Relaxed crystal structures

K4Sc3SbS8 (C2/m), relaxed in r2SCAN+rVV10:
{"group": "C2/m", "cell": {"a": 18.227, "b": 3.856, "c": 13.453, "beta": 127.65}, "sites": [["K", "4i", 0.2519, 0, 0.3731], ["K", "4i", 0.2532, 0, 0.8823], ["Sc", "2a", 0, 0, 0], ["Sc", "4i", 0.4983, 0, 0.7539], ["Sb", "2c", 0, 0, 0.5], ["S", "4i", 0.0952, 0, 0.9142], ["S", "4i", 0.0994, 0, 0.4084], ["S", "4i", 0.3988, 0, 0.3212], ["S", "4i", 0.4023, 0, 0.8384]]}

Cs2Sc5SbS10 (Pm), relaxed in r2SCAN+rVV10:
{"group": "Pm", "cell": {"a": 11.067, "b": 3.771, "c": 10.984, "beta": 108.06}, "sites": [["Cs", "1a", 0.85, 0, 0.85], ["Cs", "1b", 0.1617, 0.5, 0.1736], ["Sb", "1b", 0.5495, 0.5, 0.4037], ["Sc", "1b", 0.3626, 0.5, 0.9034], ["Sc", "1a", 0.6482, 0, 0.1281], ["Sc", "1b", 0.899, 0.5, 0.3783], ["Sc", "1a", 0.1123, 0, 0.6424], ["Sc", "1a", 0.4541, 0, 0.6485], ["S", "1a", 0.2011, 0, 0.895], ["S", "1a", 0.5234, 0, 0.8882], ["S", "1b", 0.4857, 0.5, 0.1393], ["S", "1b", 0.8082, 0.5, 0.1269], ["S", "1a", 0.0556, 0, 0.3962], ["S", "1a", 0.3863, 0, 0.4026], ["S", "1a", 0.7307, 0, 0.3737], ["S", "1b", 0.2892, 0.5, 0.6522], ["S", "1b", 0.6093, 0.5, 0.6506], ["S", "1b", 0.9594, 0.5, 0.6278]]}

Sc5SbS5Cl8 (Pm), relaxed in r2SCAN+rVV10:
{"group": "Pm", "cell": {"a": 12.082, "b": 3.709, "c": 12.09, "beta": 103.09}, "sites": [["Sb", "1a", 0.078, 0, 0.073], ["Sc", "1b", 0.0705, 0.5, 0.7996], ["Sc", "1a", 0.3561, 0, 0.8185], ["Sc", "1b", 0.3524, 0.5, 0.5436], ["Sc", "1a", 0.6231, 0, 0.5597], ["Sc", "1b", 0.6363, 0.5, 0.2778], ["S", "1b", 0.9563, 0.5, 0.9484], ["S", "1a", 0.1896, 0, 0.9215], ["S", "1b", 0.2399, 0.5, 0.6987], ["S", "1a", 0.4701, 0, 0.6669], ["S", "1b", 0.5134, 0.5, 0.4362], ["Cl", "1b", 0.2355, 0.5, 0.1706], ["Cl", "1a", 0.9774, 0, 0.6729], ["Cl", "1b", 0.468, 0.5, 0.9302], ["Cl", "1a", 0.2395, 0, 0.4338], ["Cl", "1b", 0.7326, 0.5, 0.6746], ["Cl", "1a", 0.7498, 0, 0.4128], ["Cl", "1a", 0.515, 0, 0.1856], ["Cl", "1b", 0.7717, 0.5, 0.1723]]}

CsLu6SbS11 (Pm), relaxed in r2SCAN+rVV10:
{"group": "Pm", "cell": {"a": 11.489, "b": 3.85, "c": 11.328, "beta": 108.6}, "sites": [["Cs", "1a", 0.995, 0, 0.995], ["Sb", "1a", 0.619, 0, 0.7245], ["Lu", "1b", 0.4832, 0.5, -0.0376], ["Lu", "1a", 0.3939, 0, 0.2202], ["Lu", "1a", 0.7448, 0, 0.2255], ["Lu", "1b", 0.3046, 0.5, 0.4615], ["Lu", "1b", 0.9622, 0.5, 0.4786], ["Lu", "1a", 0.2167, 0, 0.7281], ["S", "1a", 0.3259, 0, -0.0282], ["S", "1a", 0.6462, 0, -0.0312], ["S", "1a", 0.142, 0, 0.478], ["S", "1a", 0.4611, 0, 0.4634], ["S", "1a", 0.8102, 0, 0.4647], ["S", "1b", 0.2398, 0.5, 0.218], ["S", "1b", 0.5631, 0.5, 0.2105], ["S", "1b", 0.8957, 0.5, 0.2268], ["S", "1b", 0.3856, 0.5, 0.7163], ["S", "1b", 0.7628, 0.5, 0.7362], ["S", "1b", 0.0664, 0.5, 0.7264]]}
